Relaxed structures: NbAsO5

In NbAsO5, every As atom was replaced by P, Sb or Bi. Each began in the structure of NbAsO5, and the atoms and the lattice relaxed within its symmetry.

NbAsO5 (P4/n), relaxed in r2SCAN:
{"group": "P4/n", "origin": 2, "cell": {"a": 6.57, "c": 4.082}, "sites": [["As", "2a", 0.25, 0.75, 0], ["Nb", "2c", 0.25, 0.25, 0.7068], ["O", "2c", 0.25, 0.25, 0.2742], ["O", "8g", 0.0464, 0.6974, 0.2325]]}

NbAsO5 (P4/n), relaxed in PBEsol:
{"group": "P4/n", "origin": 2, "cell": {"a": 6.602, "c": 4.042}, "sites": [["As", "2a", 0.25, 0.75, 0], ["Nb", "2c", 0.25, 0.25, 0.711], ["O", "2c", 0.25, 0.25, 0.2707], ["O", "8g", 0.0451, 0.7007, 0.2358]]}

NbAsO5 (P4/n), relaxed in r2SCAN+rVV10:
{"group": "P4/n", "origin": 2, "cell": {"a": 6.518, "c": 4.046}, "sites": [["As", "2a", 0.25, 0.75, 0], ["Nb", "2c", 0.25, 0.25, 0.7039], ["O", "2c", 0.25, 0.25, 0.2663], ["O", "8g", 0.0471, 0.6893, 0.2353]]}

NbPO5 (P4/nmm), relaxed in r2SCAN:
{"group": "P4/nmm", "origin": 2, "cell": {"a": 6.436, "c": 4.104}, "sites": [["Nb", "2c", 0.25, 0.25, 0.719], ["O", "2c", 0.25, 0.25, 0.2904], ["O", "8i", 0.0558, 0.75, 0.2143], ["P", "2a", 0.25, 0.75, 0]]}

NbPO5 (P4/nmm), relaxed in r2SCAN+rVV10:
{"group": "P4/nmm", "origin": 2, "cell": {"a": 6.424, "c": 4.065}, "sites": [["Nb", "2c", 0.25, 0.25, 0.7177], ["O", "2c", 0.25, 0.25, 0.2833], ["O", "8i", 0.056, 0.75, 0.2172], ["P", "2a", 0.25, 0.75, 0]]}

NbSbO5 (P4/n), relaxed in PBEsol:
{"group": "P4/n", "origin": 2, "cell": {"a": 6.873, "c": 3.989}, "sites": [["Nb", "2c", 0.25, 0.25, 0.6915], ["O", "2c", 0.25, 0.25, 0.2408], ["O", "8g", 0.0313, 0.6882, 0.2609], ["Sb", "2a", 0.25, 0.75, 0]]}

NbSbO5 (P4/n), relaxed in r2SCAN+rVV10:
{"group": "P4/n", "origin": 2, "cell": {"a": 6.765, "c": 4.017}, "sites": [["Nb", "2c", 0.25, 0.25, 0.6811], ["O", "2c", 0.25, 0.25, 0.2367], ["O", "8g", 0.0331, 0.6771, 0.2603], ["Sb", "2a", 0.25, 0.75, 0]]}

NbBiO5 (P4/n), relaxed in PBEsol:
{"group": "P4/n", "origin": 2, "cell": {"a": 7.001, "c": 3.931}, "sites": [["Bi", "2a", 0.25, 0.75, 0], ["Nb", "2c", 0.25, 0.25, 0.6863], ["O", "2c", 0.25, 0.25, 0.2207], ["O", "8g", 0.0239, 0.6746, 0.2842]]}

NbBiO5 (P4/n), relaxed in r2SCAN+rVV10:
{"group": "P4/n", "origin": 2, "cell": {"a": 6.878, "c": 3.973}, "sites": [["Bi", "2a", 0.25, 0.75, 0], ["Nb", "2c", 0.25, 0.25, 0.6714], ["O", "2c", 0.25, 0.25, 0.217], ["O", "8g", 0.0258, 0.6641, 0.2821]]}

NbPO5 (P4/nmm), held on the lattice of NbAsO5, relaxed in r2SCAN:
{"group": "P4/nmm", "origin": 2, "cell": {"a": 6.569, "c": 4.083}, "sites": [["Nb", "2c", 0.25, 0.25, 0.7348], ["O", "2c", 0.25, 0.25, 0.3039], ["O", "8i", 0.0548, 0.75, 0.2082], ["P", "2a", 0.25, 0.75, 0]]}

NbPO5 (P4/nmm), held on the lattice of NbAsO5, relaxed in PBEsol:
{"group": "P4/nmm", "origin": 2, "cell": {"a": 6.602, "c": 4.042}, "sites": [["Nb", "2c", 0.25, 0.25, 0.7402], ["O", "2c", 0.25, 0.25, 0.3019], ["O", "8i", 0.0535, 0.75, 0.2089], ["P", "2a", 0.25, 0.75, 0]]}

NbPO5 (P4/nmm), held on the lattice of NbAsO5, relaxed in r2SCAN+rVV10:
{"group": "P4/nmm", "origin": 2, "cell": {"a": 6.518, "c": 4.046}, "sites": [["Nb", "2c", 0.25, 0.25, 0.7292], ["O", "2c", 0.25, 0.25, 0.2924], ["O", "8i", 0.0552, 0.75, 0.2131], ["P", "2a", 0.25, 0.75, 0]]}
